Relaxed surfaces of Ti2Mo2C3 (R-3m)

Miller indices refer to the conventional cell with roughly a = 3.0 Å, c = 29.3 Å. A slab's termination, or an adsorbate's site, needn't be the most stable one. Unless it was free, the lattice is the bulk crystal's, which may come from another functional.

A (10-17) slab with CMo2Ti2 beyond the crystal's formula (C28Mo20Ti20), relaxed in r2SCAN:
68
Lattice="6.0568 0 0 -1.5142 11.523 0 0 0 24.0893" pbc="T T F"
C 1.515 0.039 7.395
C 4.542 0.01 7.435
C 4.542 3.109 7.492
Ti -0.065 1.492 7.602
Ti 3.094 1.492 7.603
C 1.515 6.177 7.605
Ti -0.07 4.698 7.728
Ti 3.098 4.696 7.728
C 4.542 6.194 7.657
Mo 1.502 10.13 7.681
Mo 4.556 10.129 7.683
Mo 0.012 7.607 7.926
Mo 3.015 7.602 7.921
Mo 1.513 0.044 9.631
Mo 4.543 0.04 9.661
C 0.004 1.491 9.684
C 3.024 1.488 9.688
Ti 4.543 3.022 9.729
Ti 1.515 3.012 9.816
C 0.006 4.536 9.774
C 3.023 4.535 9.775
Ti 1.515 6.027 9.933
Ti 4.541 6.046 9.949
C 0.001 7.609 9.925
C 3.027 7.604 9.924
Mo 1.52 9.087 10.052
Mo 4.536 9.088 10.051
Mo -0.009 1.435 11.806
Mo 3.036 1.433 11.816
C 1.516 2.873 11.885
C 4.541 2.869 11.896
Ti -0.003 4.425 11.984
Ti 3.032 4.423 11.984
C 1.514 5.952 12.045
C 4.543 5.952 12.045
Ti -0.003 7.481 12.105
Ti 3.031 7.479 12.106
C 1.512 9.03 12.205
C 4.545 9.035 12.193
Mo -0.007 10.47 12.274
Mo 3.037 10.469 12.283
Mo 1.509 2.816 14.037
Mo 4.549 2.816 14.038
Ti 4.544 5.857 14.141
C 0.001 4.3 14.165
C 3.028 4.295 14.165
Ti 1.513 5.876 14.157
C 0.005 7.368 14.314
C 3.023 7.367 14.315
Ti 1.513 8.892 14.273
Mo -0.001 0.34 14.429
Ti 4.542 8.881 14.36
C 0.004 10.415 14.401
C 3.024 10.412 14.405
Mo 3.029 0.336 14.458
Mo 0.014 4.301 16.169
Mo 3.016 4.296 16.164
Mo 1.527 1.774 16.409
Mo 4.53 1.775 16.407
C 4.544 5.709 16.432
Ti -0.069 7.207 16.361
Ti 3.098 7.205 16.361
C 1.514 5.726 16.484
Ti -0.066 10.412 16.487
Ti 3.094 10.411 16.488
C 4.543 8.794 16.597
C 3.028 0.341 16.694
C 0 0.37 16.654

A (10-17) slab with C2Ti4 beyond the crystal's formula (C32Mo20Ti24), relaxed in r2SCAN:
76
Lattice="3.0284 0 0 0 23.046 0 0 0 26.3116" pbc="T T F"
C 1.514 22.939 7.447
C 1.514 2.992 7.479
Ti 0 1.399 7.606
C 0 14.566 7.588
Ti 0 4.303 7.656
Ti 1.514 13.213 7.713
C 0 17.68 7.706
Mo 0 21.562 7.72
Ti 1.514 16.141 7.803
Mo 1.514 19.056 7.989
C 0 1.42 9.694
Ti 1.514 2.956 9.739
C 0 4.535 9.661
Mo 0 11.485 9.732
C 1.514 12.946 9.722
Mo 1.514 23.018 9.679
C 0 7.646 9.812
Ti 0 14.502 9.835
Ti 1.514 6.082 9.876
C 1.514 16.034 9.855
Ti 0 17.526 10.016
C 1.514 19.091 9.993
Mo 1.514 9.036 10.089
Mo 0 20.573 10.117
Mo 0 1.407 11.786
Mo 1.514 12.946 11.821
C 1.514 2.869 11.862
Ti 0 4.409 11.896
C 1.514 5.95 11.924
C 0 14.386 11.972
Ti 1.514 15.93 12.038
Ti 0 7.456 12.105
C 1.514 9.019 12.098
C 0 17.46 12.115
Mo 0 10.507 12.235
Ti 1.514 18.991 12.186
C 0 20.543 12.254
Mo 1.514 21.975 12.349
Mo 1.514 2.844 13.963
C 0 4.277 14.058
Ti 1.514 5.828 14.125
Mo 0 14.312 14.076
C 0 7.359 14.196
C 1.514 15.8 14.213
Ti 0 17.363 14.206
Ti 1.514 8.889 14.274
C 0 10.433 14.339
C 1.514 18.869 14.387
Ti 0 20.41 14.415
C 1.514 21.95 14.45
Mo 0 0.366 14.526
Mo 1.514 11.873 14.491
Mo 0 4.247 16.195
Mo 1.514 15.784 16.223
C 1.514 5.728 16.318
Ti 0 7.293 16.296
Ti 1.514 18.737 16.435
C 1.514 8.785 16.456
Ti 0 10.317 16.476
C 0 17.173 16.499
C 0 0.353 16.617
Mo 1.514 1.802 16.632
C 1.514 11.873 16.589
Mo 0 13.334 16.58
Ti 1.514 21.864 16.573
C 0 20.284 16.651
Mo 1.514 5.763 18.322
Ti 1.514 8.678 18.508
Mo 0 3.257 18.592
C 0 7.139 18.605
Ti 1.514 11.606 18.599
Ti 0 0.374 18.706
C 0 10.253 18.724
Ti 0 20.516 18.656
C 1.514 21.827 18.832
C 1.514 1.881 18.864
